Relaxed point defects in Nb12WO33 (C2)

Each is one defect in a periodic cell, named by the atoms that it adds and removes. Nearby atoms may have rearranged, and its site needn't be the most stable one. Unless it was free, the lattice is the bulk crystal's, which may come from another functional.

Zr in place of one Nb atom (Nb35O99W3Zr, charge +2, atomic moments summing to 0.8 μB), loosely relaxed in r2SCAN:
138
Lattice="0 11.466 0 -11.2161 5.733 -0.0148 1.3762 5.733 14.8926" pbc="T T T"
W -0.001 0.958 0
W -11.202 10.527 -0.002
W -11.21 14.346 -0.008
O -3.433 1.9 0.094
O -3.436 9.589 0.093
O -3.417 5.743 0.181
O -9.734 13.373 0.229
O -9.741 5.73 0.264
O -9.739 9.543 0.262
Nb -3.392 3.781 0.705
Nb -3.411 7.681 0.693
Nb -3.399 11.47 0.67
O -5.201 7.681 1.224
O -5.23 11.476 1.164
O -5.187 3.819 1.257
O -0.277 1.946 1.449
O -0.247 5.787 1.461
O -7.206 9.532 1.497
O -0.255 9.594 1.464
O -7.212 13.364 1.45
O -7.154 5.689 1.588
Nb -7.045 11.428 1.87
Nb -6.994 7.591 2.056
Nb -6.972 15.209 2.079
O -2.573 3.821 2.332
O -2.595 7.724 2.329
O -2.66 11.495 2.326
O -8.937 7.658 2.562
O -8.919 11.486 2.57
O -8.905 15.309 2.601
O 0.087 3.859 3.429
Nb -10.578 7.692 3.4
O 0.09 7.685 3.444
Nb -10.564 11.518 3.432
O 0.065 11.504 3.417
Nb -10.565 15.34 3.422
O -6.412 11.526 3.656
O -6.404 7.645 3.754
O -6.361 14.907 3.775
O -1.534 5.765 4.026
O -1.536 9.587 4.043
O -1.536 13.402 4.031
Nb -2.012 3.839 4.305
Nb -2.028 7.666 4.284
Nb -2.017 11.487 4.316
O -3.77 7.588 4.863
O -3.773 11.426 4.892
O -3.768 15.214 4.854
O -10.012 7.677 5.168
O -9.989 11.498 5.178
O -10.018 15.35 5.182
O -5.742 5.584 5.317
Nb -5.711 11.259 5.382
O -5.635 9.446 5.528
Nb -5.597 7.37 5.672
Nb -5.583 15.03 5.681
O -1.206 3.863 6.031
O -1.231 7.678 6.039
O -1.208 11.51 6.028
O -5.451 13.202 5.979
O -7.474 7.616 6.346
O -7.477 15.165 6.31
O -7.455 11.431 6.354
Nb -9.17 11.481 7.042
Nb -9.171 15.284 7.012
Nb -9.19 19.122 6.987
O -9.725 9.585 7.149
O -9.739 13.394 7.141
O -9.688 17.221 7.151
O -4.898 7.234 7.478
O -4.908 11.044 7.489
O -4.927 15.576 7.45
O -0.089 9.574 7.749
O -0.16 5.78 7.768
O -0.15 13.401 7.759
Nb -0.647 3.858 7.888
Nb -0.688 7.696 7.874
Nb -0.634 11.476 7.892
O -4.75 9.856 8.1
O -2.418 7.893 8.583
O -2.327 11.27 8.56
O -2.358 15.359 8.583
O -8.629 11.506 8.878
O -8.608 15.316 8.862
O -8.62 19.158 8.864
O -4.289 13.358 9.074
Nb -4.256 15.215 9.169
Nb -4.225 7.43 9.26
Zr -4.135 11.48 9.487
O 0.155 7.677 9.716
O 0.184 11.524 9.735
O 0.182 15.32 9.722
O -4.059 17.189 9.748
O -6.011 7.935 9.971
O -6.049 15.35 10.048
O -6.088 11.349 10.071
Nb -7.825 11.52 10.629
Nb -7.812 15.36 10.596
Nb -7.792 19.208 10.555
O -8.244 17.268 10.839
O -8.318 9.605 10.875
O -8.29 13.424 10.851
O -3.495 8.111 11.086
O -3.458 15.038 11.127
O -3.367 11.293 11.274
Nb 0.732 7.716 11.465
O -9.932 11.521 11.474
Nb 0.757 11.545 11.492
O -9.904 15.349 11.452
Nb 0.727 15.349 11.487
O -9.881 19.167 11.467
O -0.929 7.685 12.284
O -0.918 15.295 12.316
O -0.874 11.525 12.359
O -7.209 19.133 12.526
O -7.219 11.483 12.591
O -7.249 15.264 12.564
Nb -2.868 7.72 12.78
Nb -2.867 15.305 12.812
Nb -2.78 11.487 13.015
O -2.709 17.24 13.197
O -9.583 13.421 13.432
O -2.639 13.394 13.416
O -9.54 17.239 13.434
O -9.576 21.08 13.44
O -2.614 9.561 13.452
O -4.635 19.118 13.638
O -4.615 11.477 13.724
O -4.649 15.281 13.665
Nb -6.424 11.425 14.232
Nb -6.44 15.215 14.198
Nb -6.435 19.107 14.175
O -0.09 9.569 14.645
O -0.096 13.384 14.643
O -0.108 17.197 14.627
O -6.419 17.179 14.739
O -6.413 13.341 14.783
O -6.405 21.005 14.774

Zr in place of one Nb atom (Nb35O99W3Zr, charge -1), loosely relaxed in r2SCAN:
138
Lattice="0 11.466 0 -11.2161 5.733 -0.0148 1.3762 5.733 14.8926" pbc="T T T"
W -11.204 10.526 -0.011
O -3.383 1.891 0.113
O -3.416 5.708 0.119
O -3.416 9.541 0.118
O -9.735 5.721 0.268
O -9.742 9.543 0.272
O -9.743 13.361 0.258
Nb -3.405 3.788 0.66
Nb -3.427 7.612 0.659
Nb -3.407 11.435 0.66
O -5.192 3.779 1.193
O -5.198 7.638 1.157
O -5.194 11.488 1.194
O -0.319 1.946 1.387
O -0.273 5.791 1.444
O -0.282 9.576 1.45
O -7.137 5.706 1.486
O -7.147 9.553 1.491
O -7.197 13.363 1.512
Nb -7.032 7.625 2.044
Nb -7 11.45 2.022
Nb -7 15.269 2.021
O -2.605 3.841 2.31
O -2.61 7.654 2.308
O -2.599 11.467 2.305
O -8.871 7.634 2.483
O -8.935 11.462 2.562
O -8.935 15.31 2.555
Zr -10.618 7.695 3.329
O 0.039 3.92 3.415
O 0.069 7.683 3.412
Nb -10.574 11.519 3.418
O 0.045 11.452 3.416
Nb -10.573 15.333 3.417
O -6.358 7.617 3.724
O -6.4 11.432 3.72
O -6.401 15.263 3.719
O -1.561 5.779 4.036
O -1.554 9.577 4.032
O -1.577 13.411 4.023
Nb -2.023 3.868 4.268
Nb -2.045 7.682 4.257
Nb -2.019 11.496 4.267
O -3.764 11.453 4.842
O -3.766 15.315 4.848
O -3.768 7.663 4.851
O -9.974 7.681 5.208
O -10.008 11.514 5.179
O -10.006 15.31 5.176
O -5.669 5.68 5.446
O -5.652 13.327 5.427
O -5.673 9.508 5.455
Nb -5.619 7.516 5.655
Nb -5.605 11.341 5.654
Nb -5.606 15.162 5.654
O -1.2 3.846 6.011
O -1.21 7.674 6.009
O -1.201 11.501 6.011
O -7.492 11.471 6.326
O -7.492 15.287 6.326
O -7.455 7.643 6.39
Nb -9.22 19.131 6.924
Nb -9.186 11.488 7.03
Nb -9.187 15.309 7.031
O -9.719 13.403 7.146
O -9.708 9.592 7.177
O -9.708 17.214 7.175
O -4.864 7.593 7.423
O -4.924 11.43 7.442
O -4.928 15.232 7.443
O -0.13 9.582 7.749
O -0.132 5.757 7.75
Nb -0.669 7.668 7.842
O -0.134 13.402 7.76
Nb -0.656 3.845 7.858
Nb -0.656 11.49 7.859
O -2.345 7.65 8.574
O -2.355 11.47 8.55
O -2.356 15.292 8.55
O -8.624 11.524 8.88
O -8.624 15.296 8.879
O -8.667 19.144 8.887
Nb -4.251 7.522 9.218
Nb -4.239 11.345 9.224
Nb -4.239 15.168 9.224
O -4.188 9.509 9.44
O -4.189 17.149 9.445
O -4.19 13.33 9.45
O 0.175 7.678 9.705
O 0.154 11.494 9.726
O 0.152 15.327 9.726
O -6.082 7.656 10.019
O -6.073 11.471 10.058
O -6.073 15.301 10.059
Nb -7.847 19.146 10.548
Nb -7.818 11.5 10.62
Nb -7.817 15.324 10.621
O -8.306 9.596 10.867
O -8.3 13.409 10.874
O -8.305 17.224 10.865
O -3.422 7.614 11.149
O -3.406 11.433 11.145
O -3.411 15.257 11.148
Nb 0.728 7.693 11.456
O -9.926 11.504 11.47
Nb 0.737 11.514 11.475
O -9.925 15.325 11.473
Nb 0.735 15.337 11.474
O -9.927 19.148 11.478
O -0.897 7.655 12.322
O -0.888 11.474 12.343
O -0.892 15.3 12.34
O -7.241 11.484 12.582
O -7.243 15.293 12.583
O -7.234 19.118 12.561
Nb -2.845 7.623 12.85
Nb -2.833 11.443 12.851
Nb -2.836 15.269 12.852
O -2.639 9.538 13.365
O -9.547 13.401 13.412
O -2.645 13.361 13.36
O -9.539 17.235 13.427
O -2.643 17.185 13.364
O -9.548 21.064 13.434
O -4.632 11.445 13.657
O -4.635 15.295 13.66
O -4.631 19.104 13.676
Nb -6.42 11.437 14.219
Nb -6.422 15.259 14.22
Nb -6.439 19.081 14.193
O -0.08 9.561 14.615
O -0.088 13.365 14.604
O -0.089 17.161 14.594
O -6.402 13.361 14.739
O -6.425 21.002 14.748
W -9.838 12.401 14.845
O -6.425 17.184 14.751
W -9.837 20.064 14.874

Mn in place of one Nb atom (MnNb35O99W3, charge +2), loosely relaxed in r2SCAN:
138
Lattice="0 11.466 0 -11.2161 5.733 -0.0148 1.3762 5.733 14.8926" pbc="T T T"
W -11.208 10.517 -0.016
O -3.435 1.9 0.09
O -3.433 5.719 0.115
O -3.436 9.545 0.099
O -9.745 5.723 0.23
O -9.741 13.367 0.243
O -9.738 9.544 0.251
Nb -3.41 7.606 0.644
Nb -3.423 11.437 0.637
Nb -3.405 3.805 0.653
O -5.205 3.811 1.213
O -5.202 7.654 1.215
O -5.214 11.473 1.225
O -0.261 1.936 1.455
O -7.171 5.724 1.549
O -0.251 5.769 1.452
O -7.196 9.535 1.504
O -0.257 9.598 1.452
O -7.201 13.375 1.499
Nb -7.06 11.448 1.903
Nb -6.985 15.273 2.035
Nb -6.971 7.626 2.067
O -2.604 3.826 2.301
O -2.6 7.657 2.294
O -2.631 11.479 2.303
O -8.918 7.652 2.588
O -8.929 11.482 2.56
O -8.918 15.308 2.589
O 0.081 3.854 3.43
Nb -10.572 7.69 3.406
O 0.08 7.688 3.432
Nb -10.575 11.518 3.438
O 0.052 11.504 3.444
Nb -10.574 15.342 3.413
O -6.449 11.425 3.702
O -6.366 7.665 3.78
O -6.373 15.202 3.762
O -1.529 5.766 4.021
O -1.555 9.595 4.036
O -1.555 13.401 4.039
Nb -2.068 11.502 4.241
Nb -2.03 3.856 4.266
Nb -2.04 7.681 4.25
O -3.785 7.648 4.816
O -3.805 11.481 4.828
O -3.783 15.31 4.821
O -10.035 7.65 5.177
O -9.969 11.499 5.168
O -10.034 15.345 5.179
Nb -5.735 11.38 5.439
Nb -5.606 15.176 5.644
O -5.581 5.693 5.685
Nb -5.581 7.553 5.712
O -5.541 9.566 5.71
O -5.516 13.304 5.734
O -1.241 3.855 6.019
O -1.254 7.672 6.02
O -1.368 11.493 6.098
O -7.5 7.661 6.29
O -7.502 15.27 6.283
O -7.467 11.493 6.375
Nb -9.187 15.291 7.015
Nb -9.19 19.155 7.002
O -9.726 9.581 7.135
Nb -9.191 11.495 7.081
O -9.741 13.407 7.137
O -9.802 17.224 7.156
O -4.906 7.696 7.511
O -4.928 15.188 7.496
O -4.862 11.411 7.599
O -0.171 5.761 7.741
O -0.135 9.583 7.749
O -0.131 13.399 7.742
Nb -0.602 11.491 7.836
Nb -0.681 3.841 7.866
Nb -0.698 7.679 7.854
O -2.384 7.785 8.604
O -2.483 11.436 8.574
O -2.367 15.158 8.591
O -8.596 15.351 8.841
O -8.603 19.103 8.842
O -8.621 11.498 8.869
Mn -4.112 11.352 9.022
Nb -4.263 15.012 9.227
Nb -4.236 7.41 9.275
O -4.163 17.079 9.342
O -4.223 9.782 9.394
O -4.225 13.101 9.352
O 0.179 7.654 9.688
O 0.003 11.501 9.741
O 0.186 15.333 9.691
O -5.993 11.437 9.962
O -6.034 7.702 10.061
O -6.043 15.226 10.076
Nb -7.676 11.489 10.594
Nb -7.816 15.311 10.606
Nb -7.815 19.145 10.591
O -8.256 9.584 10.822
O -8.263 13.401 10.822
O -8.296 17.227 10.838
O -3.451 7.725 11.123
O -3.436 11.438 11.063
O -3.442 15.186 11.124
Nb 0.753 7.666 11.438
O -9.919 15.321 11.419
O -9.912 19.143 11.423
O -9.88 11.498 11.451
Nb 0.721 11.511 11.478
Nb 0.752 15.352 11.451
O -0.899 7.622 12.282
O -0.89 11.479 12.347
O -0.895 15.33 12.29
O -7.203 11.483 12.556
O -7.254 15.302 12.567
O -7.245 19.116 12.558
Nb -2.82 7.65 12.837
Nb -2.876 11.454 12.754
Nb -2.831 15.264 12.827
O -2.649 9.549 13.335
O -2.652 13.365 13.337
O -2.668 17.193 13.344
O -9.576 13.421 13.417
O -9.566 17.229 13.414
O -9.562 21.046 13.412
O -4.641 19.098 13.648
O -4.633 11.459 13.657
O -4.644 15.293 13.651
Nb -6.416 11.446 14.213
Nb -6.426 15.235 14.196
Nb -6.424 19.108 14.188
O -0.089 9.545 14.632
O -0.091 13.374 14.624
O -0.099 17.191 14.627
O -6.406 13.353 14.772
O -6.409 17.185 14.77
O -6.407 21.015 14.774
W 1.375 6.696 14.882
W -9.834 20.074 14.875

Mn in place of one Nb atom (MnNb35O99W3, atomic moments summing to 2 μB), loosely relaxed in r2SCAN:
138
Lattice="0 11.466 0 -11.2161 5.733 -0.0148 1.3762 5.733 14.8926" pbc="T T T"
O -3.434 1.904 0.076
O -3.433 5.719 0.066
O -3.43 9.539 0.081
O -9.739 5.724 0.234
O -9.738 9.547 0.256
O -9.74 13.367 0.259
Nb -3.42 3.806 0.641
Nb -3.42 7.607 0.629
Nb -3.42 11.441 0.651
O -5.207 3.826 1.183
O -5.205 7.637 1.18
O -5.203 11.467 1.191
O -0.263 1.943 1.447
O -0.269 5.766 1.447
O -0.271 9.592 1.444
O -7.19 5.732 1.504
O -7.175 9.547 1.545
O -7.174 13.377 1.549
Nb -6.996 15.29 2.045
Nb -6.986 7.636 2.054
Nb -6.973 11.458 2.102
O -2.618 3.843 2.289
O -2.621 7.638 2.282
O -2.623 11.478 2.299
O -8.926 7.65 2.585
O -8.926 11.478 2.587
O -8.934 15.305 2.576
O 0.077 3.858 3.414
Nb -10.575 7.692 3.42
O 0.075 7.679 3.412
Nb -10.57 11.513 3.427
O 0.076 11.503 3.42
Nb -10.579 15.335 3.421
O -6.368 7.585 3.749
O -6.381 15.362 3.739
O -6.358 11.444 3.775
O -1.554 5.764 4.014
O -1.555 9.586 4.007
O -1.551 13.41 4.008
Nb -2.049 7.681 4.245
Nb -2.046 3.856 4.256
Nb -2.039 11.504 4.279
O -3.775 7.686 4.84
O -3.781 15.293 4.831
O -3.764 11.501 4.88
O -10.04 7.675 5.183
O -10.02 11.49 5.182
O -10.038 15.311 5.18
O -5.67 9.557 5.482
O -5.686 13.342 5.465
O -5.569 5.73 5.628
Nb -5.613 7.587 5.706
Nb -5.623 15.185 5.679
Nb -5.556 11.384 5.828
O -1.236 3.852 6.007
O -1.232 7.664 6.001
O -1.231 11.492 6.018
O -7.517 7.628 6.323
O -7.517 15.334 6.311
O -7.495 11.483 6.354
Nb -9.19 11.484 7.048
Nb -9.207 15.323 7.041
Nb -9.212 19.111 7.041
O -9.731 9.565 7.149
O -9.729 13.404 7.144
O -9.762 17.217 7.152
O -4.92 7.815 7.496
O -4.926 15.157 7.455
O -4.881 11.412 7.568
O -0.14 5.747 7.743
Nb -0.671 3.826 7.843
Nb -0.67 7.656 7.831
O -0.169 9.579 7.76
O -0.177 13.381 7.762
Nb -0.772 11.469 7.897
O -2.348 7.628 8.587
O -2.46 11.416 8.589
O -2.355 15.252 8.582
O -8.615 11.487 8.883
O -8.61 15.318 8.874
O -8.618 19.125 8.877
Nb -4.228 7.432 9.243
Nb -4.232 15.02 9.23
O -4.229 9.629 9.297
Mn -4.223 11.382 9.265
O -4.228 17.105 9.28
O -4.186 13.202 9.357
O 0.204 7.655 9.687
O 0.152 11.493 9.703
O 0.193 15.324 9.696
O -5.983 11.433 9.974
O -6.053 7.634 10.069
O -6.047 15.252 10.061
Nb -7.701 11.481 10.581
Nb -7.797 15.301 10.623
Nb -7.804 19.13 10.623
O -8.25 13.39 10.846
O -8.253 9.581 10.854
O -8.292 17.217 10.859
O -3.473 7.749 11.109
O -3.509 11.345 11.058
O -3.452 15.267 11.122
Nb 0.755 7.662 11.436
O -9.909 15.309 11.444
Nb 0.757 15.342 11.445
O -9.912 19.14 11.449
O -9.877 11.493 11.455
Nb 0.739 11.502 11.451
O -0.908 7.63 12.263
O -0.921 11.469 12.272
O -0.895 15.318 12.285
O -7.196 11.484 12.555
O -7.226 15.313 12.585
O -7.231 19.102 12.589
Nb -2.832 7.644 12.828
Nb -2.87 11.442 12.753
Nb -2.828 15.276 12.827
O -2.644 9.55 13.321
O -2.655 13.356 13.291
O -2.654 17.199 13.319
O -9.57 13.418 13.419
O -9.579 17.23 13.419
O -9.558 21.049 13.42
O -4.622 11.464 13.653
O -4.622 15.291 13.664
O -4.626 19.103 13.654
Nb -6.412 11.448 14.218
Nb -6.407 15.275 14.231
Nb -6.413 19.08 14.232
O -0.092 9.541 14.619
O -0.094 13.368 14.609
O -0.095 17.194 14.613
O -6.402 13.37 14.763
O -6.403 17.19 14.778
O -6.403 21.012 14.759
W -9.837 12.427 14.869
W -9.836 16.243 14.876
W -9.836 20.067 14.873

Mn in place of one Nb atom (MnNb35O99W3, charge -2, atomic moments summing to 3.9 μB), loosely relaxed in r2SCAN:
138
Lattice="0 11.466 0 -11.2161 5.733 -0.0148 1.3762 5.733 14.8926" pbc="T T T"
W -0.002 8.581 0
O -3.414 1.887 0.141
O -3.412 5.715 0.127
O -3.414 9.541 0.14
O -9.753 9.561 0.237
O -9.751 5.72 0.251
O -9.747 13.343 0.261
Nb -3.419 3.786 0.666
Nb -3.424 7.618 0.668
Nb -3.387 11.434 0.729
O -5.215 3.82 1.2
O -5.217 7.631 1.202
O -5.207 11.457 1.209
O -0.287 1.938 1.442
O -0.286 5.776 1.415
O -0.285 9.588 1.435
O -7.202 5.722 1.512
O -7.199 9.543 1.51
O -7.196 13.367 1.511
Nb -7.02 7.632 2.03
Nb -6.997 11.453 2.039
Nb -7.014 15.274 2.03
O -2.609 3.816 2.3
O -2.609 7.662 2.3
O -2.611 11.466 2.357
O -8.959 7.645 2.534
O -8.95 11.469 2.535
O -8.956 15.295 2.534
O 0.073 3.855 3.39
Nb -10.591 7.694 3.414
O 0.075 7.676 3.39
Nb -10.584 11.508 3.405
O 0.071 11.497 3.431
Nb -10.589 15.324 3.409
O -6.431 7.631 3.725
O -6.413 11.453 3.73
O -6.429 15.271 3.726
O -1.566 5.758 3.972
O -1.53 9.576 4.049
O -1.529 13.408 4.045
Nb -2.052 3.851 4.279
Nb -2.052 7.671 4.28
Nb -1.961 11.494 4.432
O -3.784 7.686 4.84
O -3.785 15.266 4.838
O -3.758 11.487 4.854
O -9.998 7.68 5.148
O -10.003 11.492 5.14
O -9.995 15.309 5.144
O -5.589 5.707 5.409
O -5.67 9.518 5.451
O -5.68 13.357 5.464
Nb -5.664 7.551 5.684
Nb -5.576 11.374 5.686
Nb -5.662 15.205 5.687
O -1.224 3.914 5.993
O -1.218 7.594 5.989
O -1.234 11.49 6.12
O -7.532 7.561 6.31
O -7.488 11.473 6.296
O -7.527 15.379 6.31
Nb -9.169 11.485 7.031
Nb -9.249 15.326 7.046
O -9.671 9.577 7.11
O -9.669 13.396 7.108
Nb -9.251 19.11 7.054
O -9.827 17.22 7.158
O -4.933 11.434 7.448
O -4.954 7.617 7.453
O -4.947 15.278 7.452
O -0.061 5.752 7.71
O -0.086 9.482 7.725
O -0.089 13.486 7.728
Nb -0.636 3.828 7.837
Nb -0.634 7.673 7.835
Mn -0.588 11.48 7.876
O -2.351 7.652 8.546
O -2.308 11.443 8.53
O -2.352 15.286 8.551
O -8.61 11.49 8.864
O -8.605 15.315 8.857
O -8.603 19.13 8.859
Nb -4.204 7.587 9.214
Nb -4.029 11.392 9.171
Nb -4.204 15.213 9.217
O -4.222 13.355 9.435
O -4.2 17.179 9.447
O -4.222 9.522 9.461
O 0.086 11.491 9.641
O 0.165 7.589 9.721
O 0.159 15.394 9.723
O -6.043 11.472 10.026
O -6.073 7.625 10.07
O -6.071 15.316 10.062
Nb -7.74 11.489 10.589
Nb -7.805 15.311 10.609
Nb -7.804 19.134 10.616
O -8.329 17.221 10.841
O -8.283 9.577 10.857
O -8.282 13.401 10.858
O -3.415 7.621 11.163
O -3.445 11.461 11.174
O -3.42 15.269 11.163
Nb 0.702 11.501 11.354
O -9.944 15.312 11.414
O -9.947 19.139 11.412
Nb 0.748 7.665 11.453
O -9.9 11.493 11.511
Nb 0.745 15.339 11.456
O -0.886 7.649 12.334
O -0.905 11.465 12.29
O -0.887 15.287 12.336
O -7.218 11.472 12.572
O -7.244 15.313 12.575
O -7.254 19.1 12.583
Nb -2.819 7.619 12.856
Nb -2.818 11.451 12.857
Nb -2.822 15.281 12.859
O -2.647 9.539 13.373
O -9.556 13.426 13.432
O -2.646 13.365 13.376
O -9.603 17.228 13.381
O -2.653 17.185 13.369
O -9.549 21.026 13.43
O -4.627 11.456 13.698
O -4.634 15.269 13.677
O -4.635 19.111 13.674
Nb -6.418 11.438 14.215
Nb -6.425 15.264 14.214
Nb -6.421 19.08 14.217
O -0.103 9.536 14.612
O -0.105 13.361 14.611
O -0.099 17.187 14.616
O -6.412 17.183 14.748
O -6.433 13.363 14.752
O -6.432 21.003 14.753
W 1.374 6.691 14.884
W 1.363 10.522 14.857

Mn in place of one Nb atom (MnNb35O99W3, charge -4, atomic moments summing to 1.9 μB), loosely relaxed in r2SCAN:
138
Lattice="0 11.466 0 -11.2161 5.733 -0.0148 1.3762 5.733 14.8926" pbc="T T T"
W -11.214 10.496 -0.014
O -3.407 1.895 0.105
O -3.404 5.712 0.087
O -3.406 9.53 0.101
O -9.753 5.708 0.263
O -9.747 9.529 0.275
O -9.75 13.352 0.275
Nb -3.426 3.807 0.638
Nb -3.423 7.601 0.635
Nb -3.424 11.437 0.657
O -5.216 3.812 1.184
O -5.213 7.621 1.182
O -5.211 11.449 1.201
O -0.288 1.941 1.438
O -0.291 5.758 1.438
O -0.292 9.584 1.436
O -7.196 5.718 1.527
O -7.194 9.547 1.531
O -7.197 13.357 1.532
Nb -7.009 7.635 2.032
Nb -7.012 15.267 2.033
Nb -6.988 11.451 2.098
O -2.615 3.839 2.277
O -2.61 7.636 2.272
O -2.626 11.471 2.293
O -8.953 7.637 2.563
O -8.946 11.46 2.571
O -8.954 15.288 2.563
O 0.074 3.849 3.393
Nb -10.594 7.679 3.416
O 0.075 7.668 3.389
Nb -10.585 11.5 3.425
O 0.081 11.492 3.396
Nb -10.596 15.322 3.415
O -6.416 7.659 3.723
O -6.414 15.245 3.725
O -6.391 11.458 3.774
O -1.555 5.754 3.996
O -1.554 9.575 3.988
O -1.552 13.401 3.985
Nb -2.038 3.841 4.26
Nb -2.039 7.665 4.258
Nb -2.029 11.487 4.292
O -3.778 7.662 4.812
O -3.778 15.288 4.816
O -3.756 11.483 4.875
O -10.037 7.675 5.171
O -10.007 11.493 5.166
O -10.037 15.312 5.169
O -5.644 5.718 5.407
O -5.643 9.536 5.5
O -5.641 13.359 5.517
Nb -5.625 7.591 5.691
Nb -5.623 15.229 5.69
Nb -5.544 11.404 5.856
O -1.225 3.839 5.993
O -1.22 7.66 5.989
O -1.244 11.492 6.014
O -7.526 7.619 6.316
O -7.523 15.323 6.311
O -7.492 11.475 6.368
Nb -9.222 15.324 7.033
Nb -9.225 19.11 7.036
O -9.725 9.564 7.148
Nb -9.191 11.484 7.051
O -9.72 13.403 7.148
O -9.745 17.216 7.149
O -4.931 7.593 7.432
O -4.932 15.325 7.438
O -4.887 11.428 7.554
O -0.135 5.749 7.727
O -0.163 9.581 7.743
O -0.168 13.385 7.744
Nb -0.655 3.832 7.845
Nb -0.654 7.658 7.841
Nb -0.767 11.475 7.913
O -2.332 7.648 8.56
O -2.44 11.452 8.582
O -2.337 15.296 8.564
O -8.598 11.482 8.873
O -8.621 15.317 8.874
O -8.633 19.126 8.879
Nb -4.227 7.675 9.244
Nb -4.228 15.175 9.239
O -4.21 9.585 9.316
Mn -4.21 11.418 9.287
O -4.211 13.318 9.3
O -4.199 17.204 9.374
O 0.196 7.658 9.697
O 0.153 11.495 9.718
O 0.192 15.316 9.701
O -5.989 11.459 9.996
O -6.077 7.658 10.07
O -6.066 15.289 10.073
Nb -7.695 11.485 10.581
Nb -7.813 15.307 10.612
Nb -7.817 19.136 10.615
O -8.264 9.584 10.87
O -8.259 13.389 10.863
O -8.295 17.219 10.877
O -3.486 11.447 11.072
O -3.422 15.252 11.145
O -3.422 7.655 11.154
Nb 0.772 7.655 11.441
Nb 0.771 15.334 11.445
O -9.894 11.491 11.478
Nb 0.753 11.494 11.457
O -9.91 15.306 11.473
O -9.914 19.14 11.481
O -0.874 7.629 12.303
O -0.902 11.46 12.278
O -0.875 15.305 12.305
O -7.192 11.469 12.574
O -7.231 15.299 12.594
O -7.232 19.106 12.595
Nb -2.808 7.633 12.848
Nb -2.859 11.449 12.753
Nb -2.811 15.269 12.844
O -2.638 9.547 13.328
O -2.638 13.352 13.322
O -2.634 17.182 13.35
O -9.541 13.408 13.429
O -9.556 17.225 13.437
O -9.538 21.048 13.431
O -4.629 11.447 13.653
O -4.617 15.275 13.674
O -4.616 19.09 13.679
Nb -6.408 11.443 14.223
Nb -6.407 15.275 14.226
Nb -6.406 19.078 14.226
O -0.086 9.524 14.6
O -0.086 13.358 14.592
O -0.087 17.179 14.602
O -6.431 13.362 14.762
O -6.436 17.181 14.759
O -6.433 21 14.764
W -9.837 12.417 14.871
W -9.835 20.057 14.872

Mn in place of one Nb atom (MnNb35O99W3, charge +1, atomic moments summing to 1 μB), loosely relaxed in r2SCAN:
138
Lattice="0 11.466 0 -11.2161 5.733 -0.0148 1.3762 5.733 14.8926" pbc="T T T"
O -3.431 1.903 0.094
O -3.431 5.719 0.089
O -3.434 9.542 0.097
O -9.736 5.723 0.229
O -9.737 9.547 0.243
O -9.738 13.361 0.239
Nb -3.418 3.812 0.644
Nb -3.418 7.602 0.636
Nb -3.408 11.441 0.66
O -5.207 3.814 1.202
O -5.204 7.649 1.206
O -5.209 11.469 1.226
O -0.258 1.947 1.44
O -0.254 5.769 1.446
O -0.263 9.587 1.441
O -7.194 9.545 1.503
O -7.193 13.37 1.511
O -7.168 5.726 1.559
Nb -7.032 11.453 1.955
Nb -6.981 7.637 2.066
Nb -6.982 15.272 2.068
O -2.612 3.851 2.29
O -2.606 7.637 2.284
O -2.624 11.476 2.306
O -8.926 7.656 2.579
O -8.923 11.478 2.576
O -8.928 15.3 2.578
O 0.078 3.858 3.415
Nb -10.58 7.691 3.404
O 0.077 7.68 3.42
Nb -10.578 11.514 3.434
O 0.069 11.502 3.408
Nb -10.58 15.337 3.406
O -6.415 11.416 3.735
O -6.382 7.72 3.769
O -6.381 15.186 3.767
O -1.54 5.764 4.02
O -1.557 9.583 4.011
O -1.557 13.409 4.008
Nb -2.054 7.679 4.241
Nb -2.049 3.852 4.253
Nb -2.037 11.499 4.293
O -3.788 7.663 4.822
O -3.782 15.294 4.832
O -3.782 11.473 4.869
O -10.042 7.671 5.172
O -9.993 11.494 5.174
O -10.041 15.323 5.174
O -5.615 5.7 5.505
Nb -5.7 11.384 5.512
Nb -5.605 7.548 5.72
O -5.557 9.547 5.695
O -5.553 13.324 5.674
Nb -5.6 15.201 5.73
O -1.239 3.856 6.01
O -1.254 7.667 6.012
O -1.231 11.497 6.015
O -7.517 7.63 6.305
O -7.513 15.298 6.306
O -7.486 11.478 6.369
Nb -9.212 15.317 7.017
Nb -9.218 19.113 7.012
O -9.744 9.569 7.147
Nb -9.205 11.485 7.072
O -9.754 13.405 7.145
O -9.762 17.218 7.152
O -4.918 7.61 7.499
O -4.921 15.264 7.501
O -4.87 11.417 7.591
O -0.167 5.756 7.746
Nb -0.679 3.823 7.842
Nb -0.691 7.674 7.835
O -0.167 9.585 7.757
O -0.168 13.382 7.754
Nb -0.759 11.475 7.903
O -2.479 11.405 8.529
O -2.387 7.75 8.592
O -2.367 15.177 8.581
O -8.63 11.495 8.876
O -8.61 15.321 8.857
O -8.602 19.132 8.856
Mn -4.268 11.306 9.112
Nb -4.219 7.378 9.278
O -4.211 13.127 9.346
Nb -4.222 14.97 9.273
O -4.188 9.715 9.412
O -4.171 17.067 9.389
O 0.169 7.657 9.696
O 0.128 11.499 9.71
O 0.174 15.331 9.699
O -6.013 11.409 9.922
O -6.024 7.739 10.052
O -6.042 15.206 10.064
Nb -7.707 11.485 10.595
Nb -7.807 15.305 10.598
Nb -7.802 19.146 10.59
O -8.26 9.587 10.84
O -8.26 13.392 10.837
O -8.268 17.229 10.837
O -3.444 7.695 11.13
O -3.483 11.442 11.056
O -3.437 15.193 11.134
Nb 0.755 7.668 11.435
O -9.869 11.495 11.446
O -9.903 15.316 11.432
Nb 0.751 15.345 11.444
O -9.897 19.145 11.434
Nb 0.74 11.509 11.459
O -0.892 7.621 12.291
O -0.903 11.48 12.291
O -0.894 15.322 12.296
O -7.178 11.482 12.548
O -7.237 15.305 12.567
O -7.225 19.116 12.561
Nb -2.871 11.458 12.735
Nb -2.815 7.646 12.845
Nb -2.822 15.271 12.848
O -2.648 9.553 13.32
O -2.65 13.364 13.329
O -2.657 17.193 13.344
O -9.567 13.414 13.415
O -9.57 17.233 13.414
O -9.562 21.052 13.415
O -4.622 11.461 13.662
O -4.634 15.295 13.655
O -4.629 19.096 13.657
Nb -6.404 11.443 14.218
Nb -6.422 15.247 14.203
Nb -6.417 19.104 14.2
O -0.091 9.546 14.622
O -0.095 13.369 14.613
O -0.096 17.191 14.625
O -6.403 13.359 14.766
O -6.401 17.187 14.781
O -6.405 21.014 14.765
W -9.834 12.425 14.865
W -9.835 16.249 14.872
W -9.834 20.065 14.867
